Relaxed structures from a DFT study of the 180° domain wall on (10-10) in wurtzite Zn0.583Mg0.417O

They can include metastable forms and reference structures, such as a clean host or a free molecule. Learned potentials proposed many of the starting structures, and made any amorphous part.

The alloy with the wall at one place (Mg45O108Zn63), relaxed in r2SCAN+rVV10:
216
Lattice="10.2921 0 0.0012 0 9.7276 0.0008 0.0055 1.6223 25.3883" pbc="T T T"
O 2.953 2.337 0.985
Mg 4.948 2.319 0.982
O 7.978 2.326 0.987
Zn 10.026 2.354 1.004
O 2.831 5.58 0.974
Zn 4.882 5.578 0.977
O 8.089 5.571 0.971
Mg 10.08 5.578 0.994
O 2.884 8.823 0.987
Zn 4.917 8.833 1.004
O 8.048 8.815 0.972
Zn 10.078 8.806 1.009
O 0.33 0.728 1.91
Zn 2.328 0.725 1.899
O 5.517 0.709 1.923
Mg 7.48 0.686 1.913
Mg 2.33 3.942 1.899
O 0.363 3.953 1.906
O 5.458 3.964 1.909
Zn 7.444 3.977 1.891
O 0.368 7.193 1.916
Mg 2.333 7.209 1.918
O 5.47 7.19 1.907
Zn 7.453 7.185 1.857
O 2.893 0.726 3.796
Zn 4.876 0.725 3.79
O 8.06 0.715 3.78
Zn 10.03 0.71 3.8
O 2.935 3.945 3.77
Mg 4.902 3.966 3.793
O 8.035 3.958 3.778
Zn 10.015 3.965 3.768
O 2.948 7.215 3.778
Mg 4.914 7.203 3.793
O 8.034 7.205 3.758
Zn 10.014 7.21 3.773
O 0.336 2.347 4.719
O 5.497 2.348 4.723
Mg 7.471 2.327 4.711
Mg 2.307 2.354 4.722
O 0.346 5.584 4.695
Zn 2.335 5.581 4.679
O 5.483 5.584 4.724
Zn 7.461 5.59 4.729
O 0.361 8.817 4.714
Mg 2.33 8.815 4.719
O 5.467 8.823 4.732
Zn 7.451 8.827 4.71
O 2.93 2.336 6.583
Mg 4.903 2.335 6.598
O 8.027 2.339 6.586
Zn 10.009 2.336 6.591
O 2.894 5.575 6.584
Zn 4.885 5.565 6.605
O 8.101 5.579 6.585
Mg 10.069 5.597 6.565
O 2.941 8.838 6.583
Mg 4.911 8.833 6.614
O 8.044 8.825 6.588
Zn 10.028 8.818 6.578
O 0.316 0.717 7.537
Zn 2.301 0.72 7.524
O 5.509 0.722 7.535
Mg 7.475 0.717 7.532
Zn 2.299 3.94 7.53
O 0.318 3.968 7.52
O 5.51 3.952 7.534
Mg 7.48 3.973 7.515
O 0.347 7.206 7.518
Zn 2.325 7.224 7.513
O 5.486 7.198 7.532
Zn 7.468 7.186 7.523
O 2.923 0.727 9.398
Mg 4.901 0.722 9.395
O 8.078 0.726 9.395
Mg 10.048 0.733 9.423
O 2.938 3.97 9.39
Mg 4.906 3.981 9.399
O 8.038 3.983 9.394
Zn 10.026 3.967 9.408
O 2.908 7.208 9.398
Zn 4.896 7.199 9.416
O 8.094 7.2 9.393
Mg 10.064 7.223 9.388
O 5.467 2.348 10.332
Zn 7.447 2.349 10.322
O 0.349 2.352 10.334
Zn 2.323 2.361 10.335
O 0.323 5.599 10.332
Zn 2.298 5.575 10.314
O 5.512 5.584 10.343
Mg 7.474 5.604 10.346
O 0.345 8.836 10.332
Zn 2.318 8.832 10.345
O 5.483 8.834 10.338
Zn 7.461 8.819 10.309
O 2.953 2.33 12.205
Mg 4.921 2.348 12.219
O 8.05 2.341 12.201
Zn 10.031 2.362 12.21
O 2.911 5.583 12.195
Zn 4.9 5.589 12.222
O 8.11 5.591 12.197
Mg 10.073 5.579 12.217
O 2.951 8.847 12.211
Mg 4.916 8.814 12.217
O 8.057 8.824 12.194
Zn 10.04 8.818 12.214
Zn 2.362 3.944 13.11
O 0.329 3.964 13.132
O 5.486 3.967 13.132
Zn 7.519 3.984 13.121
O 0.337 7.203 13.127
Zn 2.369 7.224 13.118
O 5.484 7.204 13.136
Zn 7.519 7.195 13.125
O 5.505 10.444 13.111
Mg 7.508 10.441 13.127
O 0.315 10.455 13.131
Mg 2.314 10.457 13.113
Mg 0.403 3.946 15.08
O 2.395 3.962 15.081
Zn 5.565 3.975 15.088
O 7.605 3.963 15.085
Zn 0.4 7.193 15.091
O 2.434 7.206 15.08
Zn 5.542 7.21 15.096
O 7.572 7.206 15.088
Zn 5.549 10.434 15.08
Zn 0.389 10.46 15.114
O 2.417 10.45 15.064
O 7.579 10.452 15.075
Zn 3.002 2.341 15.979
O 4.993 2.342 16.005
Mg 8.127 2.328 16.009
O 10.09 2.347 16.016
Mg 3.009 5.574 15.969
O 4.975 5.582 16.016
Mg 8.158 5.591 15.993
O 10.124 5.568 16.011
Mg 2.976 8.839 15.99
O 4.946 8.831 16.011
Zn 8.143 8.839 15.992
O 10.134 8.821 16.02
O 2.413 5.61 17.849
Zn 0.435 2.349 17.88
O 2.412 2.344 17.869
Zn 5.571 2.341 17.901
O 7.549 2.353 17.881
Mg 0.443 5.595 17.875
Mg 5.597 5.586 17.874
O 7.566 5.608 17.869
Zn 0.45 8.814 17.902
O 2.425 8.828 17.874
Zn 5.584 8.836 17.885
O 7.56 8.834 17.879
Zn 3.006 3.984 18.779
O 4.99 3.979 18.811
Zn 8.148 3.974 18.822
O 10.132 3.978 18.809
Mg 3.017 7.212 18.807
O 4.989 7.199 18.815
Mg 8.164 7.224 18.814
O 10.136 7.194 18.837
O 4.952 10.449 18.821
Mg 2.982 10.451 18.81
Zn 8.151 10.462 18.808
O 10.136 10.45 18.819
Zn 0.444 3.98 20.68
O 2.43 3.969 20.672
Mg 5.563 3.951 20.684
O 7.533 3.978 20.693
Mg 0.448 7.216 20.706
O 2.416 7.217 20.677
Mg 5.578 7.233 20.686
O 7.551 7.203 20.676
Zn 0.429 10.458 20.701
O 2.408 10.465 20.682
Zn 5.567 10.463 20.7
O 7.548 10.456 20.682
Mg 2.982 2.35 21.63
O 4.947 2.353 21.62
Zn 8.168 2.353 21.593
O 10.147 2.361 21.636
Zn 3.036 5.595 21.604
O 5.018 5.595 21.609
Mg 8.149 5.593 21.624
O 10.115 5.598 21.616
Zn 3.002 8.846 21.628
O 4.984 8.836 21.631
Zn 8.142 8.828 21.61
O 10.119 8.831 21.621
Zn 5.588 2.326 23.483
O 7.573 2.342 23.482
Mg 0.41 2.371 23.521
O 2.371 2.35 23.491
Zn 0.437 5.559 23.49
O 2.424 5.568 23.484
Mg 5.556 5.605 23.495
O 7.521 5.592 23.481
Zn 0.422 8.839 23.495
O 2.402 8.847 23.498
Zn 5.555 8.835 23.526
O 7.541 8.819 23.494
Zn 3.003 3.942 24.403
O 5.057 3.965 24.419
Mg 8.079 3.982 24.423
O 10.074 3.973 24.422
Mg 2.932 7.212 24.408
O 4.931 7.205 24.404
Zn 8.143 7.192 24.386
O 10.188 7.199 24.423
Zn 8.129 10.44 24.397
Mg 2.956 10.471 24.422
O 4.957 10.461 24.42
O 10.167 10.463 24.43

The alloy with the wall at one place (Mg45O108Zn63), relaxed in r2SCAN+rVV10:
216
Lattice="10.2921 0 -0.0023 0 9.7276 0.0012 -0.0031 1.6232 25.39" pbc="T T T"
O 2.891 2.339 0.983
Zn 4.921 2.33 0.988
O 8.035 2.341 0.975
Zn 10.069 2.34 0.988
O 2.883 5.58 0.972
Zn 4.912 5.593 0.978
O 8.044 5.589 0.955
Zn 10.073 5.566 1.003
O 2.856 8.828 0.964
Zn 4.893 8.823 0.989
O 8.081 8.817 0.993
Mg 10.076 8.818 0.967
O 0.341 0.708 1.909
Mg 2.307 0.721 1.884
O 5.495 0.709 1.907
Mg 7.463 0.711 1.868
O 0.37 3.953 1.914
Mg 2.339 3.966 1.893
O 5.478 3.966 1.907
Zn 7.471 3.978 1.878
O 0.329 7.201 1.912
Zn 2.316 7.194 1.894
O 5.51 7.207 1.898
Mg 7.477 7.196 1.885
O 2.907 0.742 3.755
Mg 4.876 0.721 3.765
O 8.044 0.744 3.754
Mg 10.014 0.728 3.77
O 2.894 3.958 3.773
Zn 4.87 3.952 3.79
O 8.048 3.972 3.769
Zn 10.023 3.965 3.784
O 2.908 7.211 3.776
Zn 4.884 7.22 3.772
O 8.053 7.209 3.763
Zn 10.031 7.194 3.796
O 0.331 2.333 4.719
Mg 2.303 2.346 4.712
O 5.473 2.328 4.721
Mg 7.446 2.359 4.7
O 0.368 5.58 4.714
Mg 2.339 5.582 4.704
O 5.466 5.587 4.715
Zn 7.45 5.597 4.702
O 0.328 8.839 4.705
Zn 2.313 8.847 4.699
O 5.478 8.841 4.703
Zn 7.462 8.834 4.692
O 2.904 2.347 6.579
Mg 4.877 2.348 6.595
O 8.059 2.342 6.564
Mg 10.029 2.366 6.586
O 2.904 5.598 6.578
Zn 4.882 5.583 6.607
O 8.057 5.59 6.576
Zn 10.038 5.603 6.58
O 2.935 8.834 6.572
Mg 4.907 8.839 6.574
O 8.03 8.831 6.584
Zn 10.016 8.807 6.577
O 0.308 0.726 7.507
Zn 2.291 0.714 7.508
O 5.495 0.73 7.51
Mg 7.461 0.738 7.51
O 0.332 3.975 7.519
Zn 2.315 3.977 7.525
O 5.484 3.96 7.523
Zn 7.46 3.963 7.502
O 0.356 7.214 7.526
Mg 2.322 7.224 7.497
O 5.464 7.218 7.523
Zn 7.441 7.196 7.521
O 2.926 0.723 9.381
Mg 4.894 0.708 9.378
O 8.031 0.714 9.382
Zn 10.016 0.728 9.395
O 2.906 3.963 9.4
Zn 4.885 3.962 9.401
O 8.056 3.973 9.385
Zn 10.041 3.981 9.405
O 2.889 7.215 9.371
Zn 4.875 7.235 9.411
O 8.07 7.204 9.393
Mg 10.03 7.189 9.385
O 0.319 2.343 10.299
Mg 2.319 2.335 10.291
O 5.449 2.33 10.321
Zn 7.489 2.346 10.295
O 0.366 5.598 10.308
Mg 2.368 5.596 10.317
O 5.417 5.594 10.329
Zn 7.456 5.588 10.295
O 0.275 8.818 10.322
Zn 2.32 8.835 10.285
O 5.496 8.841 10.312
Mg 7.495 8.822 10.324
Mg 0.337 2.338 12.259
O 2.338 2.342 12.253
Zn 5.54 2.336 12.286
O 7.587 2.331 12.263
Zn 0.39 5.594 12.277
O 2.421 5.576 12.269
Zn 5.498 5.562 12.299
O 7.528 5.584 12.26
Zn 0.388 8.811 12.289
O 2.425 8.829 12.255
Mg 5.505 8.831 12.269
O 7.508 8.805 12.282
Mg 2.955 3.94 13.168
O 4.924 3.94 13.208
Zn 8.127 3.976 13.182
O 10.109 3.968 13.188
Zn 2.975 7.194 13.188
O 4.965 7.206 13.206
Mg 8.102 7.193 13.194
O 10.069 7.2 13.196
O 4.924 10.448 13.193
Zn 8.121 10.412 13.197
O 10.108 10.438 13.195
Mg 2.956 10.474 13.163
Zn 0.421 3.957 15.065
O 2.401 3.965 15.054
Mg 5.547 3.976 15.069
O 7.511 3.971 15.056
Zn 0.418 7.213 15.065
O 2.386 7.21 15.071
Zn 5.555 7.194 15.095
O 7.54 7.208 15.073
Zn 0.429 10.448 15.073
O 2.409 10.446 15.052
O 7.508 10.433 15.07
Mg 5.54 10.454 15.057
Zn 2.987 2.345 16.005
O 4.97 2.349 15.995
Zn 8.124 2.343 15.969
O 10.104 2.34 15.993
Mg 2.958 5.584 15.995
O 4.927 5.573 16.01
Zn 8.138 5.578 16.004
O 10.123 5.583 16.007
Mg 2.973 8.828 15.992
O 4.945 8.84 15.999
Mg 8.13 8.827 16.012
O 10.105 8.83 16.012
Mg 0.395 2.344 17.865
O 2.362 2.344 17.871
Zn 5.564 2.343 17.87
O 7.555 2.334 17.867
Zn 0.421 5.597 17.896
O 2.407 5.589 17.876
Mg 5.538 5.578 17.868
O 7.507 5.596 17.87
Zn 0.429 8.827 17.899
O 2.411 8.828 17.872
Mg 5.545 8.825 17.861
O 7.516 8.824 17.872
Zn 2.988 3.953 18.82
O 4.964 3.961 18.814
Zn 8.132 3.98 18.784
O 10.114 3.962 18.806
Zn 3.011 7.207 18.825
O 4.994 7.205 18.814
Mg 8.124 7.208 18.801
O 10.092 7.211 18.827
O 4.981 10.444 18.813
Mg 8.117 10.431 18.814
Zn 3.001 10.465 18.802
O 10.089 10.458 18.805
Mg 0.386 3.969 20.683
O 2.357 3.966 20.681
Zn 5.568 3.978 20.688
O 7.554 3.966 20.679
Mg 0.414 7.223 20.694
O 2.384 7.211 20.688
Mg 5.546 7.209 20.692
O 7.523 7.218 20.674
Zn 0.41 10.473 20.684
O 2.401 10.468 20.68
Mg 5.535 10.458 20.691
O 7.502 10.464 20.674
Mg 8.115 2.335 21.613
Zn 3.009 2.37 21.62
O 4.981 2.352 21.632
O 10.079 2.36 21.616
Zn 2.998 5.573 21.606
O 4.97 5.593 21.628
Zn 8.136 5.601 21.617
O 10.115 5.599 21.609
Zn 3.005 8.839 21.605
O 4.978 8.833 21.624
O 10.101 8.841 21.607
Zn 8.119 8.852 21.618
Mg 0.389 2.34 23.482
Zn 5.555 2.348 23.53
O 7.543 2.342 23.491
O 2.352 2.352 23.476
Zn 0.415 5.578 23.492
O 2.398 5.589 23.488
Mg 5.54 5.576 23.507
O 7.505 5.602 23.488
Zn 0.41 8.85 23.487
O 2.393 8.829 23.476
Mg 5.541 8.836 23.506
O 7.508 8.82 23.499
Zn 2.939 3.956 24.412
O 4.972 3.968 24.423
Zn 8.09 3.985 24.4
O 10.122 3.96 24.41
Mg 2.945 7.216 24.413
O 4.949 7.208 24.398
Mg 8.142 7.205 24.394
O 10.139 7.211 24.411
O 4.964 10.449 24.42
Zn 8.097 10.438 24.416
Zn 2.937 10.463 24.385
O 10.134 10.458 24.41

The alloy with the wall at one place (Mg45O108Zn63), relaxed in r2SCAN+rVV10:
216
Lattice="10.2921 0 0 0 9.7276 0 -0.0088 1.6262 25.3898" pbc="T T T"
O 2.89 2.338 0.985
Zn 4.921 2.329 0.991
O 8.034 2.341 0.975
Zn 10.068 2.34 0.99
O 2.883 5.58 0.973
Zn 4.912 5.593 0.98
O 8.043 5.588 0.956
Zn 10.072 5.566 1.007
O 2.856 8.827 0.965
Zn 4.892 8.822 0.991
O 8.079 8.817 0.994
Mg 10.075 8.818 0.971
O 0.341 0.709 1.909
Mg 2.306 0.72 1.885
O 5.493 0.708 1.911
Mg 7.461 0.711 1.868
O 0.369 3.952 1.915
Mg 2.337 3.966 1.893
O 5.477 3.966 1.909
Zn 7.469 3.977 1.877
O 0.327 7.2 1.913
Zn 2.315 7.193 1.894
O 5.51 7.207 1.901
Mg 7.476 7.196 1.885
O 2.907 0.742 3.757
Mg 4.876 0.72 3.771
O 8.042 0.744 3.754
Mg 10.013 0.729 3.772
O 2.893 3.959 3.773
Zn 4.869 3.952 3.793
O 8.047 3.969 3.769
Zn 10.024 3.964 3.788
O 2.908 7.209 3.776
Zn 4.884 7.219 3.775
O 8.053 7.208 3.763
Zn 10.032 7.193 3.801
O 0.33 2.331 4.721
Mg 2.301 2.347 4.706
O 5.471 2.329 4.723
Mg 7.441 2.357 4.7
O 0.367 5.579 4.712
Mg 2.337 5.582 4.704
O 5.464 5.588 4.718
Zn 7.445 5.595 4.692
O 0.329 8.841 4.7
Zn 2.311 8.845 4.694
O 5.474 8.839 4.709
Zn 7.455 8.835 4.686
O 2.908 2.348 6.574
Mg 4.879 2.347 6.604
O 8.062 2.341 6.564
Mg 10.027 2.364 6.593
O 2.909 5.599 6.578
Zn 4.891 5.583 6.618
O 8.058 5.585 6.569
Zn 10.04 5.6 6.588
O 2.937 8.829 6.571
Mg 4.907 8.839 6.588
O 8.036 8.833 6.576
Zn 10.021 8.811 6.578
O 0.28 0.727 7.507
Zn 2.321 0.713 7.474
O 5.493 0.731 7.49
Mg 7.494 0.734 7.509
O 0.312 3.972 7.507
Zn 2.351 3.978 7.509
O 5.464 3.958 7.52
Zn 7.494 3.961 7.49
O 0.338 7.215 7.501
Mg 2.338 7.22 7.495
O 5.447 7.218 7.525
Zn 7.486 7.198 7.489
O 2.428 0.718 9.442
Mg 5.506 0.73 9.448
Zn 0.388 0.703 9.473
O 7.507 0.714 9.466
Zn 0.364 3.971 9.467
O 2.4 3.977 9.468
Zn 5.517 3.967 9.489
O 7.546 3.958 9.459
Mg 0.352 7.219 9.462
O 2.351 7.204 9.452
Zn 5.553 7.197 9.489
O 7.594 7.218 9.458
O 4.92 2.339 10.384
Zn 8.121 2.325 10.36
O 10.107 2.335 10.383
Mg 2.952 2.351 10.371
Mg 2.96 5.61 10.369
O 4.928 5.592 10.393
Zn 8.125 5.571 10.38
O 10.108 5.594 10.395
Zn 2.982 8.799 10.354
O 4.972 8.83 10.387
O 10.074 8.83 10.395
Mg 8.112 8.854 10.402
O 2.348 2.342 12.238
O 2.391 5.576 12.249
Mg 0.385 2.337 12.257
Zn 5.559 2.337 12.254
O 7.546 2.331 12.259
Zn 0.417 5.594 12.276
Zn 5.55 5.557 12.266
O 7.525 5.58 12.257
Zn 0.428 8.811 12.259
O 2.407 8.825 12.254
Mg 5.532 8.829 12.266
O 7.5 8.807 12.263
Mg 2.954 3.947 13.177
O 4.927 3.947 13.197
Zn 8.135 3.964 13.191
O 10.115 3.958 13.194
Zn 2.983 7.188 13.194
O 4.973 7.198 13.198
Mg 8.103 7.197 13.201
O 10.073 7.208 13.196
O 4.931 10.445 13.19
Zn 8.127 10.418 13.201
O 10.114 10.44 13.191
Mg 2.962 10.469 13.172
Zn 0.417 3.956 15.069
O 2.4 3.966 15.056
Mg 5.545 3.977 15.058
O 7.512 3.97 15.058
Zn 0.416 7.215 15.058
O 2.388 7.207 15.07
Zn 5.55 7.192 15.09
O 7.538 7.209 15.074
Zn 0.424 10.446 15.067
O 2.407 10.446 15.054
O 7.511 10.431 15.069
Mg 5.541 10.454 15.052
Zn 2.989 2.344 16.007
O 4.971 2.35 15.992
Zn 8.124 2.342 15.973
O 10.103 2.337 15.998
Mg 2.958 5.583 16
O 4.927 5.571 16.009
Zn 8.138 5.579 16.005
O 10.124 5.585 16.01
Mg 2.973 8.828 15.993
O 4.945 8.839 15.997
Mg 8.132 8.826 16.015
O 10.106 8.83 16.017
Mg 0.395 2.343 17.866
O 2.363 2.344 17.872
Zn 5.563 2.343 17.868
O 7.554 2.333 17.868
Zn 0.42 5.597 17.897
O 2.406 5.588 17.879
Mg 5.539 5.577 17.867
O 7.507 5.595 17.87
Zn 0.429 8.826 17.9
O 2.412 8.827 17.873
Mg 5.544 8.824 17.86
O 7.516 8.823 17.873
Zn 2.988 3.952 18.822
O 4.964 3.961 18.815
Zn 8.132 3.979 18.785
O 10.114 3.961 18.809
Zn 3.012 7.207 18.827
O 4.994 7.204 18.814
Mg 8.124 7.207 18.803
O 10.092 7.21 18.831
O 4.981 10.444 18.812
Mg 8.117 10.43 18.815
Zn 3.001 10.464 18.802
O 10.089 10.457 18.809
Mg 0.386 3.968 20.684
O 2.356 3.965 20.683
Zn 5.568 3.977 20.689
O 7.554 3.965 20.679
Mg 0.414 7.223 20.695
O 2.384 7.21 20.689
Mg 5.546 7.208 20.692
O 7.523 7.217 20.675
Zn 0.41 10.472 20.686
O 2.401 10.468 20.681
Mg 5.534 10.457 20.691
O 7.502 10.463 20.676
Mg 8.115 2.334 21.614
Zn 3.008 2.369 21.621
O 4.981 2.352 21.633
O 10.079 2.359 21.619
Zn 2.998 5.572 21.608
O 4.969 5.592 21.629
Zn 8.136 5.6 21.618
O 10.114 5.598 21.612
Zn 3.005 8.838 21.607
O 4.978 8.833 21.625
O 10.101 8.84 21.611
Zn 8.118 8.851 21.619
Mg 0.389 2.339 23.483
Zn 5.554 2.348 23.531
O 7.542 2.341 23.491
O 2.352 2.352 23.478
Zn 0.414 5.577 23.494
O 2.398 5.589 23.489
Mg 5.54 5.575 23.509
O 7.504 5.602 23.488
Zn 0.41 8.849 23.489
O 2.393 8.828 23.477
Mg 5.54 8.836 23.507
O 7.507 8.819 23.5
Zn 2.939 3.956 24.413
O 4.972 3.967 24.425
Zn 8.089 3.985 24.4
O 10.122 3.96 24.413
Mg 2.945 7.215 24.414
O 4.949 7.208 24.399
Mg 8.142 7.204 24.395
O 10.139 7.211 24.415
O 4.964 10.448 24.422
Zn 8.096 10.438 24.417
Zn 2.937 10.462 24.386
O 10.133 10.458 24.413

The alloy with the wall at one place (Mg45O108Zn63), relaxed in r2SCAN+rVV10:
216
Lattice="10.2921 0 0 0 9.7276 0 -0.0088 1.6262 25.3898" pbc="T T T"
O 2.898 2.34 0.989
Zn 4.928 2.331 0.994
O 8.043 2.343 0.982
Zn 10.076 2.342 0.997
O 2.89 5.582 0.979
Zn 4.919 5.595 0.984
O 8.051 5.591 0.962
Zn 10.08 5.568 1.012
O 2.863 8.829 0.969
Zn 4.9 8.824 0.994
O 8.088 8.819 1
Mg 10.083 8.819 0.976
O 0.348 0.71 1.916
Mg 2.314 0.722 1.89
O 5.502 0.71 1.912
Mg 7.47 0.712 1.874
O 0.377 3.955 1.921
Mg 2.346 3.967 1.899
O 5.485 3.968 1.913
Zn 7.478 3.98 1.884
O 0.336 7.202 1.92
Zn 2.324 7.196 1.9
O 5.518 7.209 1.903
Mg 7.485 7.198 1.892
O 2.914 0.744 3.761
Mg 4.884 0.723 3.77
O 8.052 0.746 3.76
Mg 10.022 0.73 3.779
O 2.902 3.961 3.78
Zn 4.877 3.953 3.795
O 8.055 3.974 3.775
Zn 10.031 3.967 3.793
O 2.915 7.213 3.781
Zn 4.892 7.221 3.776
O 8.061 7.21 3.77
Zn 10.039 7.196 3.807
O 0.339 2.335 4.726
Mg 2.312 2.347 4.719
O 5.48 2.329 4.727
Mg 7.452 2.361 4.707
O 0.374 5.582 4.723
Mg 2.346 5.585 4.711
O 5.475 5.59 4.719
Zn 7.459 5.599 4.711
O 0.335 8.841 4.714
Zn 2.32 8.849 4.705
O 5.486 8.843 4.706
Zn 7.471 8.836 4.7
O 2.912 2.347 6.587
Mg 4.885 2.349 6.601
O 8.066 2.345 6.57
Mg 10.036 2.369 6.593
O 2.912 5.603 6.583
Zn 4.89 5.586 6.608
O 8.064 5.59 6.585
Zn 10.045 5.604 6.592
O 2.942 8.836 6.577
Mg 4.914 8.841 6.575
O 8.038 8.834 6.591
Zn 10.023 8.81 6.588
O 0.312 0.731 7.519
Zn 2.298 0.713 7.519
O 5.504 0.729 7.513
Mg 7.473 0.742 7.521
O 0.34 3.975 7.531
Zn 2.325 3.981 7.53
O 5.492 3.963 7.526
Zn 7.471 3.963 7.519
O 0.364 7.215 7.536
Mg 2.331 7.228 7.509
O 5.471 7.221 7.527
Zn 7.452 7.198 7.532
O 2.928 0.718 9.387
Mg 4.898 0.702 9.375
O 8.034 0.719 9.395
Zn 10.019 0.739 9.404
O 2.909 3.973 9.405
Zn 4.887 3.976 9.398
O 8.062 3.964 9.399
Zn 10.046 3.972 9.412
O 2.892 7.214 9.384
Zn 4.877 7.23 9.407
O 8.074 7.211 9.401
Mg 10.036 7.195 9.395
O 0.349 2.344 10.343
Mg 2.318 2.336 10.298
O 5.465 2.333 10.315
Zn 7.443 2.347 10.331
O 0.371 5.597 10.331
Mg 2.34 5.599 10.333
O 5.47 5.598 10.338
Zn 7.449 5.588 10.317
O 0.309 8.826 10.333
Zn 2.294 8.835 10.327
O 5.506 8.837 10.337
Mg 7.471 8.825 10.333
O 2.878 2.341 12.175
Zn 4.863 2.337 12.192
O 8.066 2.335 12.207
Mg 10.031 2.34 12.214
O 2.91 5.593 12.204
Zn 4.89 5.605 12.232
O 8.06 5.568 12.194
Zn 10.043 5.554 12.203
O 2.928 8.815 12.198
Mg 4.893 8.795 12.2
O 8.035 8.824 12.209
Zn 10.021 8.853 12.226
O 0.369 3.947 13.116
Mg 2.372 3.963 13.125
O 5.415 3.955 13.138
Zn 7.455 3.956 13.096
O 0.26 7.204 13.139
Zn 2.31 7.207 13.112
O 5.532 7.209 13.13
Mg 7.533 7.186 13.15
Mg 2.363 10.442 13.114
O 5.405 10.435 13.128
Zn 7.451 10.45 13.116
O 0.365 10.46 13.12
Zn 0.4 3.958 15.076
O 2.447 3.968 15.076
Mg 5.511 3.976 15.095
O 7.509 3.97 15.071
Zn 0.361 7.213 15.107
O 2.383 7.21 15.078
Zn 5.544 7.197 15.103
O 7.588 7.21 15.1
O 2.454 10.445 15.07
O 7.503 10.436 15.084
Zn 0.411 10.452 15.083
Mg 5.504 10.451 15.084
Zn 2.99 2.345 16.013
O 4.972 2.348 16.015
Zn 8.117 2.344 15.963
O 10.103 2.341 15.994
Mg 2.965 5.596 15.994
O 4.931 5.588 16.017
Zn 8.136 5.57 16.005
O 10.124 5.569 16.022
Mg 2.977 8.818 15.991
O 4.946 8.825 16.007
Mg 8.136 8.839 16.011
O 10.107 8.848 16.026
Mg 0.396 2.346 17.869
O 2.361 2.345 17.881
Zn 5.577 2.344 17.885
O 7.566 2.334 17.871
Zn 0.433 5.594 17.91
O 2.416 5.592 17.88
Mg 5.545 5.582 17.878
O 7.512 5.595 17.878
Zn 0.44 8.831 17.914
O 2.419 8.827 17.877
Mg 5.553 8.823 17.87
O 7.523 8.827 17.876
Zn 2.993 3.953 18.823
O 4.969 3.964 18.821
Zn 8.137 3.981 18.79
O 10.12 3.962 18.815
Zn 3.019 7.208 18.832
O 5.001 7.206 18.824
Mg 8.13 7.209 18.802
O 10.1 7.212 18.831
O 4.987 10.443 18.819
Mg 8.123 10.431 18.82
Zn 3.006 10.466 18.805
O 10.094 10.46 18.814
Mg 0.393 3.969 20.69
O 2.364 3.968 20.687
Zn 5.574 3.98 20.695
O 7.56 3.966 20.686
Mg 0.419 7.224 20.699
O 2.389 7.212 20.694
Mg 5.556 7.21 20.7
O 7.532 7.22 20.678
Zn 0.418 10.475 20.691
O 2.408 10.469 20.686
Mg 5.541 10.458 20.698
O 7.508 10.465 20.681
Mg 8.122 2.335 21.62
Zn 3.015 2.371 21.625
O 4.988 2.353 21.638
O 10.086 2.361 21.625
Zn 3.005 5.575 21.612
O 4.977 5.595 21.635
Zn 8.143 5.602 21.623
O 10.121 5.599 21.617
Zn 3.012 8.84 21.611
O 4.985 8.834 21.631
O 10.108 8.842 21.615
Zn 8.126 8.853 21.624
Mg 0.396 2.341 23.489
Zn 5.562 2.35 23.536
O 7.55 2.343 23.497
O 2.359 2.354 23.482
Zn 0.422 5.579 23.498
O 2.405 5.591 23.494
Mg 5.548 5.578 23.514
O 7.512 5.604 23.493
O 2.4 8.83 23.482
Mg 5.548 8.837 23.513
O 7.515 8.821 23.505
Zn 0.417 8.851 23.493
Zn 2.946 3.958 24.418
O 4.979 3.969 24.429
Zn 8.097 3.987 24.407
O 10.13 3.962 24.419
Mg 2.951 7.217 24.419
O 4.956 7.209 24.404
Mg 8.15 7.206 24.4
O 10.147 7.213 24.419
Zn 8.104 10.44 24.423
Zn 2.944 10.464 24.39
O 4.971 10.451 24.425
O 10.141 10.459 24.418
